Relaxed point defects in CoAs2 (P21/c)

Each is one defect in a periodic cell, named by the atoms that it adds and removes. Nearby atoms may have rearranged, and its site needn't be the most stable one. Unless it was free, the lattice is the bulk crystal's, which may come from another functional.

One Co vacancy (As48Co23, charge +1), relaxed in r2SCAN:
71
Lattice="0.6629 0 10.696 8.4982 -5.8473 -5.2988 8.4982 5.8473 -5.2988" pbc="T T T"
As 15.741 -0.775 -9.603
As 14.038 0.76 -8.655
Co 13.587 -0.007 -6.429
As 15.731 0.808 -6.181
As 12.69 2.139 -6.008
As 10.213 -2.095 -4.57
As 10.251 3.652 -4.577
As 7.132 -0.792 -4.388
As 13.024 -0.788 -4.348
Co 9.296 0.016 -4.138
Co 15.177 0.01 -4.108
Co 6.43 -2.925 -3.798
Co 12.293 -2.919 -3.784
Co 6.429 2.928 -3.796
Co 12.314 2.92 -3.769
As 8.608 -3.649 -3.522
As 8.573 2.126 -3.543
As 5.508 0.765 -3.373
As 11.413 0.771 -3.316
As 8.873 -0.764 -1.902
As 14.768 -0.773 -1.865
As 8.778 5.054 -1.928
As 5.81 -2.136 -1.723
As 11.701 -2.139 -1.682
As 5.802 3.713 -1.724
As 11.693 3.701 -1.702
Co 7.971 -2.919 -1.462
Co 7.959 2.909 -1.474
Co 5.094 -0.011 -1.145
Co 10.986 -0.01 -1.092
Co 16.88 -0.011 -1.059
As 7.256 0.785 -0.879
As 13.154 0.783 -0.85
As 10.068 -3.702 -0.671
As 4.209 2.135 -0.722
As 10.072 2.137 -0.671
As 7.582 -2.133 0.779
As 13.488 -2.136 0.813
As 7.585 3.709 0.764
As 4.518 -0.793 0.937
As 10.413 -0.794 0.994
Co 6.68 0.012 1.201
Co 12.576 0.003 1.228
Co 9.693 -2.924 1.572
Co 9.692 2.928 1.559
As 5.973 -3.715 1.794
As 11.843 -3.719 1.827
As 5.96 2.137 1.783
As 11.852 2.129 1.812
As 2.921 0.814 1.944
As 8.787 -5.08 2.013
As 8.794 0.773 2.005
As 6.259 -0.773 3.427
As 12.149 -0.776 3.454
As 9.089 3.724 3.648
As 9.088 -2.143 3.65
Co 5.36 -2.93 3.872
Co 11.251 -2.946 3.932
Co 5.355 2.916 3.866
Co 11.249 2.916 3.888
Co 2.412 -0.017 4.106
Co 8.372 -0.009 4.23
As 4.628 0.786 4.43
As 10.53 0.789 4.469
As 7.477 -3.723 4.672
As 7.472 2.146 4.662
As 4.963 -2.138 6.094
As 1.888 -0.787 6.254
Co 4.045 0.005 6.508
As 3.643 -0.769 8.771
As 2.012 0.777 9.84

One Co vacancy (As48Co23, charge -1), loosely relaxed in r2SCAN:
71
Lattice="0.6629 0 10.696 8.4982 -5.8473 -5.2988 8.4982 5.8473 -5.2988" pbc="T T T"
As 15.804 -0.757 -9.528
As 14.043 0.77 -8.647
Co 13.586 -0.01 -6.427
As 15.729 0.808 -6.173
As 12.682 2.135 -6.004
As 10.254 3.676 -4.598
As 10.175 -2.123 -4.548
As 7.13 -0.782 -4.384
As 13.027 -0.787 -4.342
Co 9.292 0.016 -4.139
Co 15.185 0.011 -4.1
Co 6.402 -2.886 -3.791
Co 12.308 -2.909 -3.785
Co 6.435 2.925 -3.782
Co 12.334 2.889 -3.772
As 8.599 2.142 -3.555
As 8.555 -3.68 -3.517
As 5.507 0.77 -3.373
As 11.411 0.762 -3.325
As 8.726 5.039 -1.958
As 8.868 -0.763 -1.91
As 14.795 -0.77 -1.853
As 5.798 -2.128 -1.718
As 11.702 -2.143 -1.692
As 5.805 3.711 -1.716
As 11.683 3.703 -1.735
Co 7.952 -2.896 -1.452
Co 7.95 2.899 -1.456
Co 5.097 -0.008 -1.147
Co 10.989 -0.012 -1.096
Co 16.921 -0.003 -1.026
As 7.258 0.78 -0.873
As 13.162 0.782 -0.853
As 10.054 -3.702 -0.691
As 1.436 0.78 -0.742
As 4.208 2.148 -0.718
As 10.072 2.143 -0.677
As 7.583 -2.135 0.787
As 13.5 -2.141 0.812
As 7.584 3.707 0.769
As 4.511 -0.805 0.928
As 10.418 -0.793 0.989
Co 6.667 0.008 1.204
Co 12.584 0.002 1.219
Co 9.698 -2.928 1.569
Co 9.689 2.931 1.557
As 5.987 -3.72 1.802
As 11.845 -3.72 1.828
As 2.858 0.818 1.809
As 5.956 2.137 1.786
As 11.852 2.128 1.798
As 8.796 -5.088 2.037
As 8.789 0.774 2.005
As 6.25 -0.769 3.428
As 12.149 -0.779 3.447
As 9.1 -2.146 3.652
As 9.116 3.723 3.667
Co 5.362 -2.93 3.871
Co 11.264 -2.938 3.917
Co 5.356 2.914 3.868
Co 11.254 2.882 3.874
Co 2.383 -0.013 4.046
Co 8.371 -0.01 4.228
As 4.593 0.782 4.412
As 10.533 0.78 4.475
As 7.487 -3.717 4.69
As 7.474 2.152 4.669
As 4.945 -2.132 6.081
As 1.887 -0.781 6.224
Co 4.046 0.009 6.51
As 3.638 -0.772 8.782

One Co vacancy (As48Co23, charge -3), loosely relaxed in r2SCAN:
71
Lattice="0.6629 0 10.696 8.4982 -5.8473 -5.2988 8.4982 5.8473 -5.2988" pbc="T T T"
As 15.791 -0.77 -9.568
As 14.041 0.761 -8.653
Co 13.588 -0.001 -6.426
As 15.736 0.803 -6.172
As 12.682 2.145 -5.998
As 10.19 -2.142 -4.564
As 10.255 3.704 -4.607
As 7.131 -0.779 -4.376
As 13.032 -0.787 -4.346
Co 9.298 0.022 -4.141
Co 15.183 0.016 -4.096
Co 6.41 -2.891 -3.791
Co 12.338 -2.914 -3.763
Co 6.434 2.928 -3.776
Co 12.331 2.902 -3.763
As 8.599 2.153 -3.56
As 8.569 -3.705 -3.534
As 5.499 0.766 -3.364
As 11.413 0.764 -3.326
As 8.87 -0.765 -1.917
As 14.777 -0.772 -1.858
As 8.738 5.046 -1.949
As 5.8 -2.126 -1.716
As 11.699 -2.144 -1.693
As 5.794 3.706 -1.712
As 11.681 3.701 -1.717
Co 7.956 -2.901 -1.467
Co 7.947 2.901 -1.453
Co 5.099 -0.013 -1.125
Co 10.988 -0.013 -1.097
Co 16.877 -0.011 -1.067
As 7.254 0.777 -0.877
As 13.158 0.783 -0.86
As 1.399 0.774 -0.759
As 10.051 -3.708 -0.681
As 4.174 2.139 -0.702
As 10.067 2.141 -0.671
As 7.585 -2.141 0.777
As 13.504 -2.142 0.792
As 7.591 3.71 0.763
As 4.518 -0.778 0.967
As 10.414 -0.792 0.982
Co 6.692 0.008 1.2
Co 12.576 0.012 1.209
Co 9.695 -2.923 1.56
Co 9.692 2.925 1.564
As 5.985 -3.715 1.796
As 11.847 -3.725 1.81
As 5.971 2.136 1.783
As 11.855 2.132 1.801
As 2.894 0.805 1.913
As 8.813 -5.084 2.047
As 8.798 0.768 2.011
As 6.256 -0.767 3.425
As 12.152 -0.775 3.436
As 9.101 -2.148 3.655
As 9.109 3.725 3.662
Co 5.358 -2.93 3.866
Co 11.252 -2.928 3.871
Co 5.356 2.923 3.857
Co 11.253 2.893 3.873
Co 2.378 -0.039 4.133
Co 8.377 -0.012 4.241
As 4.579 0.776 4.365
As 10.537 0.784 4.475
As 7.483 -3.719 4.685
As 7.466 2.155 4.676
As 4.957 -2.134 6.08
As 1.891 -0.787 6.25
Co 4.048 0 6.5
As 3.622 -0.747 8.763

One Co vacancy (As48Co23, charge -2, atomic moments summing to 1 μB), loosely relaxed in r2SCAN:
71
Lattice="0.6629 0 10.696 8.4982 -5.8473 -5.2988 8.4982 5.8473 -5.2988" pbc="T T T"
As 15.798 -0.761 -9.546
As 14.043 0.767 -8.648
Co 13.584 -0.006 -6.425
As 15.73 0.807 -6.175
As 12.681 2.141 -6.001
As 10.181 -2.134 -4.557
As 10.254 3.689 -4.603
As 7.13 -0.779 -4.378
As 13.028 -0.789 -4.342
Co 9.294 0.018 -4.139
Co 15.183 0.012 -4.1
Co 6.405 -2.888 -3.79
Co 12.322 -2.914 -3.775
Co 6.437 2.928 -3.775
Co 12.333 2.896 -3.768
As 8.6 2.147 -3.558
As 8.559 -3.693 -3.527
As 5.504 0.768 -3.365
As 11.411 0.764 -3.325
As 8.725 5.043 -1.957
As 8.87 -0.766 -1.914
As 14.788 -0.772 -1.856
As 5.799 -2.127 -1.716
As 11.7 -2.144 -1.694
As 5.799 3.708 -1.711
As 11.683 3.702 -1.727
Co 7.954 -2.899 -1.46
Co 7.95 2.9 -1.455
Co 5.104 -0.01 -1.133
Co 10.99 -0.013 -1.097
Co 16.905 -0.003 -1.048
As 7.259 0.779 -0.875
As 13.161 0.782 -0.857
As 10.053 -3.704 -0.686
As 1.423 0.779 -0.748
As 4.19 2.142 -0.711
As 10.071 2.142 -0.674
As 7.584 -2.139 0.782
As 13.503 -2.143 0.801
As 7.587 3.707 0.766
As 4.516 -0.792 0.948
As 10.417 -0.793 0.985
Co 6.68 0.008 1.201
Co 12.582 0.007 1.214
Co 9.696 -2.925 1.565
Co 9.691 2.929 1.561
As 5.986 -3.717 1.798
As 11.847 -3.721 1.819
As 5.963 2.137 1.785
As 11.854 2.131 1.799
As 2.873 0.809 1.861
As 8.803 -5.085 2.038
As 8.795 0.772 2.009
As 6.252 -0.767 3.426
As 12.148 -0.776 3.441
As 9.101 -2.147 3.654
As 9.112 3.724 3.665
Co 5.359 -2.93 3.867
Co 11.258 -2.932 3.893
Co 5.353 2.917 3.861
Co 11.253 2.888 3.873
Co 2.374 -0.027 4.084
Co 8.372 -0.011 4.236
As 4.58 0.776 4.39
As 10.535 0.783 4.476
As 7.484 -3.717 4.688
As 7.467 2.155 4.675
As 4.952 -2.133 6.079
As 1.892 -0.783 6.238
Co 4.049 0.005 6.511
As 3.634 -0.76 8.775

One As vacancy (As47Co24, charge +1), relaxed in r2SCAN:
71
Lattice="0.6629 0 10.696 8.4982 -5.8473 -5.2988 8.4982 5.8473 -5.2988" pbc="T T T"
As 15.617 -0.788 -9.686
As 14.009 0.783 -8.666
Co 13.606 0 -6.439
As 15.757 0.79 -6.19
As 12.698 2.151 -6.013
As 10.205 3.709 -4.571
As 7.094 -0.77 -4.391
As 12.959 -0.815 -4.393
Co 15.152 0.007 -4.102
Co 9.207 0.102 -4.127
Co 12.334 -2.966 -3.817
Co 6.427 -2.909 -3.806
Co 6.391 2.934 -3.812
Co 12.287 2.927 -3.77
As 8.548 -3.731 -3.511
As 8.55 2.177 -3.544
As 5.485 0.784 -3.372
As 11.365 0.777 -3.341
As 8.891 -0.771 -1.912
As 14.764 -0.774 -1.872
As 8.876 5.07 -1.892
As 11.664 -2.143 -1.755
As 5.833 -2.125 -1.716
As 5.813 3.715 -1.72
As 11.701 3.707 -1.681
Co 7.997 -2.927 -1.46
Co 7.971 2.917 -1.455
Co 5.108 -0.012 -1.135
Co 10.989 -0.012 -1.101
Co 16.879 -0.007 -1.058
As 7.267 0.783 -0.88
As 13.144 0.783 -0.854
As 10.086 -3.709 -0.671
As 4.194 2.134 -0.712
As 10.077 2.135 -0.659
As 7.581 -2.146 0.793
As 13.45 -2.125 0.784
As 7.574 3.711 0.767
As 4.516 -0.794 0.952
As 10.402 -0.793 0.992
Co 0.792 0.017 1.163
Co 6.68 0 1.199
Co 12.558 0.014 1.236
Co 9.677 -2.915 1.573
Co 9.681 2.931 1.569
As 5.943 -3.721 1.785
As 11.84 -3.716 1.802
As 5.961 2.13 1.773
As 11.843 2.129 1.817
As 8.769 -5.07 2.006
As 2.91 0.773 1.967
As 8.788 0.772 2.003
As 6.272 -0.785 3.433
As 12.15 -0.795 3.506
As 9.096 3.717 3.648
As 9.157 -2.14 3.746
Co 11.314 -2.97 3.87
Co 5.36 -2.934 3.865
Co 5.36 2.92 3.851
Co 11.255 2.923 3.892
Co 2.485 -0.012 4.205
Co 8.378 -0.002 4.243
As 4.64 0.791 4.434
As 10.525 0.806 4.481
As 7.469 -3.696 4.658
As 7.459 2.151 4.661
As 4.964 -2.145 6.096
As 1.897 -0.791 6.284
Co 4.057 0.005 6.522
As 3.657 -0.775 8.764
As 2.035 0.797 9.767

One As vacancy (As47Co24, charge -1), relaxed in r2SCAN:
71
Lattice="0.6629 0 10.696 8.4982 -5.8473 -5.2988 8.4982 5.8473 -5.2988" pbc="T T T"
As 15.639 -0.787 -9.679
As 14.078 0.777 -8.602
Co 13.461 -0.04 -6.517
As 12.719 2.115 -6.011
As 10.212 -2.137 -4.573
As 10.191 3.719 -4.547
As 7.132 -0.791 -4.396
As 13.067 -0.777 -4.396
Co 9.29 0.016 -4.145
Co 15.199 -0.047 -3.916
Co 6.434 -2.916 -3.799
Co 12.307 -2.919 -3.773
Co 6.422 2.929 -3.802
Co 12.3 2.927 -3.78
As 8.582 -3.71 -3.561
As 8.577 2.154 -3.536
As 5.521 0.775 -3.362
As 11.418 0.756 -3.348
As 8.886 -0.744 -1.908
As 8.823 5.198 -1.868
As 14.764 -0.789 -1.802
As 5.827 -2.135 -1.719
As 11.7 -2.145 -1.692
As 5.802 3.74 -1.735
As 11.697 3.712 -1.7
Co 8.002 -2.851 -1.523
Co 7.971 2.954 -1.451
Co 5.105 -0.005 -1.131
Co 10.989 -0.008 -1.11
Co 16.87 -0.022 -1.076
As 7.256 0.806 -0.884
As 13.14 0.798 -0.831
As 10.043 -3.718 -0.696
As 4.2 2.148 -0.706
As 10.086 2.153 -0.679
As 7.582 -2.16 0.733
As 13.476 -2.138 0.807
As 7.587 3.724 0.805
As 4.516 -0.791 0.945
As 10.42 -0.794 0.974
Co 0.802 0.016 1.149
Co 6.672 0.008 1.192
Co 12.574 0.01 1.251
Co 9.692 -2.926 1.55
Co 9.696 2.92 1.559
As 5.959 -3.756 1.75
As 11.85 -3.717 1.81
As 5.961 2.135 1.783
As 11.859 2.133 1.826
As 8.794 -5.078 1.936
As 2.897 0.777 1.962
As 8.786 0.77 1.988
As 6.264 -0.785 3.417
As 12.107 -0.782 3.44
As 9.085 -2.15 3.635
As 9.106 3.707 3.643
Co 5.367 -2.933 3.851
Co 11.243 -2.931 3.887
Co 5.365 2.908 3.876
Co 11.263 2.92 3.911
Co 2.495 -0.021 4.195
Co 8.371 -0.012 4.222
As 4.65 0.78 4.443
As 10.524 0.799 4.478
As 7.464 -3.716 4.66
As 7.471 2.137 4.659
As 4.983 -2.153 6.091
As 1.92 -0.802 6.279
Co 4.077 0.003 6.521
As 3.658 -0.774 8.75
As 2.032 0.783 9.753

One As vacancy (As47Co24, charge -3, atomic moments summing to 2 μB), relaxed in r2SCAN:
71
Lattice="0.6629 0 10.696 8.4982 -5.8473 -5.2988 8.4982 5.8473 -5.2988" pbc="T T T"
As 15.631 -0.764 -9.67
As 14.004 0.78 -8.653
Co 13.593 -0.001 -6.435
As 15.751 0.793 -6.187
As 12.685 2.147 -5.993
As 10.186 3.725 -4.565
As 7.106 -0.783 -4.368
As 12.96 -0.824 -4.376
Co 15.152 0.004 -4.099
Co 9.215 0.084 -4.122
Co 12.391 -2.975 -3.807
Co 6.379 -2.915 -3.777
Co 12.295 2.925 -3.766
Co 6.387 2.959 -3.793
As 8.657 -3.523 -3.638
As 8.544 2.18 -3.545
As 5.493 0.785 -3.359
As 11.373 0.755 -3.352
As 8.863 -0.796 -1.932
As 14.751 -0.783 -1.88
As 8.865 5.101 -1.917
As 11.656 -2.154 -1.804
As 5.813 -2.137 -1.71
As 5.815 3.721 -1.715
As 11.699 3.707 -1.686
Co 7.954 -2.942 -1.471
Co 7.972 2.934 -1.452
Co 5.099 -0.009 -1.129
Co 10.977 -0.019 -1.111
Co 16.87 -0.006 -1.066
As 7.265 0.784 -0.882
As 13.135 0.772 -0.854
As 10.071 -3.698 -0.687
As 4.195 2.144 -0.692
As 10.076 2.137 -0.667
As 7.585 -2.155 0.771
As 13.451 -2.142 0.781
As 7.576 3.702 0.776
As 4.51 -0.784 0.959
As 10.402 -0.808 0.979
Co 0.783 0.037 1.168
Co 6.685 -0.007 1.204
Co 12.555 0.005 1.232
Co 9.684 -2.93 1.557
Co 9.688 2.927 1.564
As 5.957 -3.719 1.79
As 11.842 -3.72 1.789
As 5.977 2.126 1.799
As 11.836 2.128 1.813
As 8.77 -5.069 2.008
As 2.896 0.803 1.966
As 8.791 0.754 2.014
As 6.282 -0.785 3.434
As 12.143 -0.789 3.491
As 9.09 3.707 3.651
As 9.183 -2.166 3.751
Co 11.318 -2.975 3.856
Co 5.357 -2.94 3.866
Co 5.373 2.911 3.888
Co 11.247 2.908 3.896
Co 2.486 -0.01 4.196
Co 8.387 -0.022 4.253
As 4.644 0.786 4.439
As 10.534 0.782 4.495
As 7.479 -3.699 4.687
As 7.469 2.14 4.675
As 4.956 -2.151 6.093
As 1.895 -0.786 6.276
Co 4.052 0 6.516
As 3.642 -0.773 8.76
As 2.034 0.796 9.794

One As vacancy (As47Co24, charge -2, atomic moments summing to 1 μB), relaxed in r2SCAN:
71
Lattice="0.6629 0 10.696 8.4982 -5.8473 -5.2988 8.4982 5.8473 -5.2988" pbc="T T T"
As 15.647 -0.788 -9.68
As 14.079 0.775 -8.605
Co 13.463 -0.044 -6.52
As 12.721 2.115 -6.014
As 10.208 -2.13 -4.563
As 10.189 3.718 -4.54
As 7.14 -0.785 -4.397
As 13.069 -0.777 -4.396
Co 9.293 0.031 -4.142
Co 15.201 -0.045 -3.914
Co 6.431 -2.916 -3.807
Co 12.308 -2.919 -3.772
Co 6.418 2.93 -3.81
Co 12.302 2.926 -3.782
As 8.583 -3.711 -3.55
As 8.573 2.151 -3.529
As 5.524 0.773 -3.368
As 11.422 0.759 -3.348
As 8.892 -0.745 -1.925
As 14.761 -0.788 -1.803
As 8.795 5.208 -1.844
As 5.83 -2.138 -1.723
As 11.691 -2.148 -1.692
As 5.808 3.735 -1.736
As 11.69 3.714 -1.703
Co 7.998 -2.856 -1.52
Co 7.976 2.951 -1.449
Co 5.106 -0.01 -1.134
Co 10.995 -0.001 -1.114
Co 16.867 -0.019 -1.085
As 7.261 0.806 -0.89
As 13.141 0.799 -0.829
As 10.036 -3.732 -0.689
As 4.205 2.145 -0.706
As 10.085 2.153 -0.682
As 7.575 -2.171 0.74
As 13.473 -2.139 0.806
As 7.59 3.727 0.801
As 4.521 -0.791 0.944
As 10.416 -0.796 0.962
Co 0.806 0.013 1.153
Co 6.676 0.004 1.194
Co 12.572 0.009 1.253
Co 9.695 -2.926 1.547
Co 9.7 2.915 1.558
As 5.962 -3.752 1.758
As 11.843 -3.713 1.81
As 5.963 2.136 1.782
As 11.86 2.133 1.828
As 8.798 -5.077 1.932
As 2.899 0.774 1.966
As 8.79 0.766 1.983
As 6.26 -0.784 3.417
As 12.105 -0.779 3.444
As 9.092 -2.148 3.63
As 9.104 3.707 3.639
Co 5.359 -2.931 3.859
Co 11.251 -2.929 3.903
Co 5.359 2.909 3.875
Co 11.264 2.92 3.914
Co 2.496 -0.022 4.196
Co 8.368 -0.011 4.21
As 4.648 0.779 4.443
As 10.521 0.799 4.475
As 7.465 -3.709 4.651
As 7.469 2.138 4.653
As 4.982 -2.152 6.094
As 1.923 -0.805 6.276
Co 4.079 0.005 6.524
As 3.657 -0.77 8.754
As 2.032 0.785 9.76

One interstitial Co atom (As48Co25, charge +3), loosely relaxed in r2SCAN:
73
Lattice="0.6629 0 10.696 8.4982 -5.8473 -5.2988 8.4982 5.8473 -5.2988" pbc="T T T"
As 15.616 -0.796 -9.683
As 13.997 0.763 -8.657
Co 13.588 -0.017 -6.431
As 15.745 0.784 -6.181
As 12.703 2.118 -6.032
As 10.197 -2.134 -4.552
As 10.143 3.706 -4.597
As 7.175 -0.767 -4.355
As 13.01 -0.792 -4.347
Co 9.307 0.007 -4.117
Co 15.159 0.013 -4.097
Co 6.451 -2.928 -3.773
Co 12.299 -2.914 -3.78
Co 6.406 2.93 -3.811
Co 12.274 2.918 -3.845
As 8.564 2.128 -3.553
As 8.591 -3.723 -3.538
As 5.532 0.793 -3.365
As 11.394 0.775 -3.33
As 8.871 -0.798 -1.885
As 14.751 -0.784 -1.857
As 8.84 5.06 -1.929
As 5.835 -2.14 -1.69
As 11.702 -2.143 -1.691
As 5.814 3.712 -1.72
Co 7.971 2.917 -1.47
Co 7.977 -2.949 -1.448
Co 5.098 -0.012 -1.16
Co 10.968 -0.028 -1.098
Co 16.858 -0.008 -1.068
As 7.251 0.782 -0.89
As 13.129 0.77 -0.837
As 10.086 -3.716 -0.683
As 4.197 2.132 -0.717
As 9.991 2.057 -0.611
Co 11.659 3.52 0.165
As 13.458 -2.154 0.815
As 7.554 -2.141 0.789
As 7.569 3.724 0.772
As 4.513 -0.772 0.897
As 10.389 -0.828 0.982
Co 0.782 0.006 1.154
Co 6.669 0.008 1.207
Co 12.541 -0.036 1.247
Co 9.655 -2.938 1.565
Co 9.653 2.924 1.578
As 5.932 -3.715 1.786
As 11.836 -3.726 1.826
As 5.957 2.135 1.786
As 2.88 0.796 1.913
As 11.747 1.99 1.873
As 8.702 -5.023 2.036
As 8.777 0.762 1.983
As 3.289 -1.939 3.327
As 6.258 -0.755 3.459
As 12.149 -0.805 3.481
As 9.087 3.722 3.643
As 9.083 -2.134 3.658
Co 11.241 -2.95 3.914
Co 5.331 -2.939 3.9
Co 5.364 2.921 3.881
Co 11.267 2.903 3.909
Co 2.474 -0.006 4.139
Co 8.374 -0.01 4.232
As 4.634 0.825 4.462
As 10.539 0.773 4.494
As 7.479 2.141 4.648
As 7.464 -3.723 4.675
As 5.243 -2.022 6.101
As 1.856 -0.686 6.29
Co 4.087 -0.006 6.556
As 3.652 -0.793 8.783
As 2.026 0.782 9.774

One interstitial Co atom (As48Co25, charge -1), loosely relaxed in r2SCAN:
73
Lattice="0.6629 0 10.696 8.4982 -5.8473 -5.2988 8.4982 5.8473 -5.2988" pbc="T T T"
As 15.62 -0.791 -9.69
As 14.017 0.768 -8.658
Co 13.593 -0.007 -6.429
As 15.738 0.827 -6.216
As 12.687 2.14 -5.987
As 10.187 -2.151 -4.575
As 10.178 3.707 -4.575
As 7.118 -0.794 -4.376
As 13.021 -0.798 -4.347
Co 9.285 -0.008 -4.14
Co 15.17 0.065 -4.11
Co 6.407 -2.921 -3.803
Co 12.282 -2.926 -3.781
Co 6.404 2.932 -3.807
Co 12.268 2.919 -3.758
As 8.561 -3.713 -3.559
As 8.569 2.125 -3.566
As 5.493 0.776 -3.388
As 11.394 0.765 -3.316
As 8.89 -0.79 -1.925
As 14.743 -0.781 -1.889
As 8.872 5.103 -1.935
As 5.799 -2.147 -1.728
As 11.702 -2.147 -1.691
As 5.8 3.711 -1.728
As 11.681 3.702 -1.683
Co 7.968 2.961 -1.552
Co 7.974 -2.926 -1.477
Co 5.042 -0.036 -1.196
Co 10.969 -0.022 -1.089
Co 16.854 -0.01 -1.074
As 7.184 0.701 -0.975
As 13.137 0.776 -0.847
As 10.077 -3.704 -0.673
As 4.189 2.121 -0.703
As 10.01 2.108 -0.612
Co 7.794 1.897 0.714
As 7.747 4.007 0.656
As 7.571 -2.145 0.77
As 13.467 -2.147 0.797
As 4.477 -0.809 0.926
As 10.439 -0.821 0.983
Co 0.766 0.015 1.143
Co 12.586 0.003 1.236
Co 6.561 -0.132 1.293
Co 9.691 -2.919 1.566
Co 9.808 2.98 1.612
As 5.943 -3.692 1.794
As 11.845 -3.713 1.82
As 5.895 2.025 1.831
As 11.884 2.141 1.829
As 8.798 -5.035 2.028
As 2.875 0.761 1.954
As 8.929 0.723 2.127
As 6.255 -0.792 3.464
As 12.151 -0.779 3.459
As 9.084 -2.156 3.655
As 9.094 3.715 3.655
Co 5.345 -2.941 3.881
Co 11.243 -2.934 3.901
Co 5.35 2.908 3.882
Co 11.249 2.916 3.917
Co 2.476 -0.001 4.177
Co 8.375 -0.03 4.261
As 4.635 0.781 4.463
As 10.556 0.787 4.509
As 7.453 -3.713 4.668
As 7.464 2.135 4.663
As 4.971 -2.136 6.102
As 1.912 -0.754 6.276
Co 4.066 0.016 6.529
As 3.62 -0.783 8.747
As 2.028 0.783 9.768

One interstitial Co atom (As48Co25, charge +2, atomic moments summing to 1 μB), relaxed in r2SCAN:
73
Lattice="0.6629 0 10.696 8.4982 -5.8473 -5.2988 8.4982 5.8473 -5.2988" pbc="T T T"
As 15.599 -0.796 -9.681
As 13.989 0.771 -8.694
Co 13.559 -0.016 -6.454
As 15.547 0.958 -6.199
As 12.663 2.145 -6.003
As 10.188 -2.14 -4.563
As 10.192 3.688 -4.588
As 7.123 -0.788 -4.375
As 13.004 -0.791 -4.354
Co 9.282 0.003 -4.142
Co 15.158 0.022 -4.076
Co 6.407 -2.914 -3.791
Co 12.29 -2.919 -3.767
Co 6.404 2.922 -3.802
Co 12.292 2.921 -3.774
As 8.56 2.118 -3.573
As 8.563 -3.709 -3.545
As 5.528 0.778 -3.354
As 11.39 0.761 -3.333
As 8.96 4.949 -2.048
As 8.869 -0.77 -1.914
As 14.755 -0.781 -1.849
As 5.783 -2.11 -1.73
As 11.718 -2.132 -1.697
As 5.815 3.712 -1.724
As 11.692 3.676 -1.694
Co 7.936 -2.894 -1.48
Co 7.986 2.901 -1.492
Co 5.092 0.002 -1.125
Co 10.979 -0.033 -1.095
Co 16.87 -0.021 -1.042
As 7.253 0.792 -0.89
As 13.137 0.785 -0.851
As 10.046 -3.697 -0.662
As 4.196 2.15 -0.701
As 10.073 2.103 -0.666
Co 8.824 5.824 0.055
As 13.454 -2.158 0.8
As 7.576 -2.113 0.767
As 7.604 3.69 0.763
As 4.513 -0.794 0.952
As 10.397 -0.801 0.991
Co 0.779 0.014 1.142
Co 6.672 0.025 1.195
Co 12.559 -0.011 1.225
Co 9.665 -2.91 1.591
Co 9.717 2.884 1.581
As 5.957 -3.685 1.794
As 11.836 -3.721 1.825
As 5.93 2.121 1.799
As 11.869 2.101 1.834
As 2.894 0.773 1.949
As 8.782 0.761 2.014
As 8.686 -4.957 2.143
As 6.26 -0.77 3.434
As 12.124 -0.786 3.455
As 9.087 3.702 3.645
As 9.091 -2.126 3.672
Co 5.357 -2.929 3.875
Co 11.246 -2.931 3.902
Co 5.36 2.91 3.867
Co 11.243 2.906 3.893
Co 2.487 -0.029 4.177
Co 8.368 -0.012 4.242
As 4.644 0.782 4.454
As 10.528 0.78 4.476
As 7.458 -3.695 4.688
As 7.463 2.131 4.662
As 4.989 -2.154 6.104
As 2.115 -0.972 6.301
Co 4.094 0.008 6.556
As 3.662 -0.779 8.797
As 2.049 0.789 9.78

One interstitial As atom (As49Co24, charge +1), loosely relaxed in r2SCAN:
73
Lattice="0.6629 0 10.696 8.4982 -5.8473 -5.2988 8.4982 5.8473 -5.2988" pbc="T T T"
As 15.604 -0.819 -9.657
As 14.001 0.76 -8.683
Co 13.552 -0.033 -6.448
As 15.626 0.851 -6.379
As 12.683 2.131 -6
As 10.197 -2.13 -4.581
As 10.189 3.69 -4.6
As 7.123 -0.782 -4.361
As 12.986 -0.793 -4.364
Co 9.282 0.012 -4.146
Co 15.102 -0.01 -4.06
Co 6.429 -2.91 -3.752
Co 12.283 -2.921 -3.782
Co 6.393 2.911 -3.795
Co 12.286 2.918 -3.787
As 8.594 -3.702 -3.581
As 8.556 2.125 -3.577
As 5.515 0.772 -3.347
As 11.387 0.768 -3.343
As 8.836 5.016 -2.091
As 8.868 -0.76 -1.926
As 14.773 -0.798 -1.857
As 5.798 -2.124 -1.706
As 11.737 -2.112 -1.714
As 5.792 3.692 -1.72
As 11.702 3.691 -1.731
Co 7.963 -2.898 -1.516
Co 7.957 2.901 -1.498
Co 5.089 -0.011 -1.128
Co 10.991 -0.016 -1.11
Co 16.864 -0.032 -0.97
As 7.246 0.784 -0.897
As 13.153 0.776 -0.866
As 10.074 -3.649 -0.698
As 4.18 2.137 -0.701
As 10.06 2.108 -0.702
As 8.89 -5.717 0.42
As 7.565 -2.112 0.719
As 13.447 -2.171 0.79
As 7.608 3.625 0.768
As 4.503 -0.793 0.943
As 10.403 -0.777 0.976
Co 0.794 0.004 1.094
Co 6.662 0.014 1.183
Co 12.565 -0.014 1.213
Co 9.662 -2.838 1.6
Co 9.715 2.825 1.594
As 5.955 -3.703 1.78
As 11.809 -3.725 1.799
As 5.92 2.115 1.793
As 11.885 2.075 1.846
As 2.884 0.768 1.942
As 8.77 0.738 2.022
As 8.489 -4.702 2.43
As 6.26 -0.775 3.426
As 12.132 -0.786 3.437
As 9.093 3.707 3.648
As 9.1 -2.091 3.703
Co 5.355 -2.93 3.867
Co 11.242 -2.928 3.882
Co 5.368 2.905 3.868
Co 11.253 2.893 3.889
Co 2.519 -0.027 4.121
Co 8.367 -0.001 4.254
As 4.654 0.777 4.433
As 10.533 0.78 4.475
As 7.467 2.14 4.665
As 7.434 -3.669 4.758
As 5.023 -2.179 6.1
As 2.236 -1.154 6.241
Co 4.1 0.002 6.534
As 3.656 -0.785 8.774
As 2.047 0.783 9.757
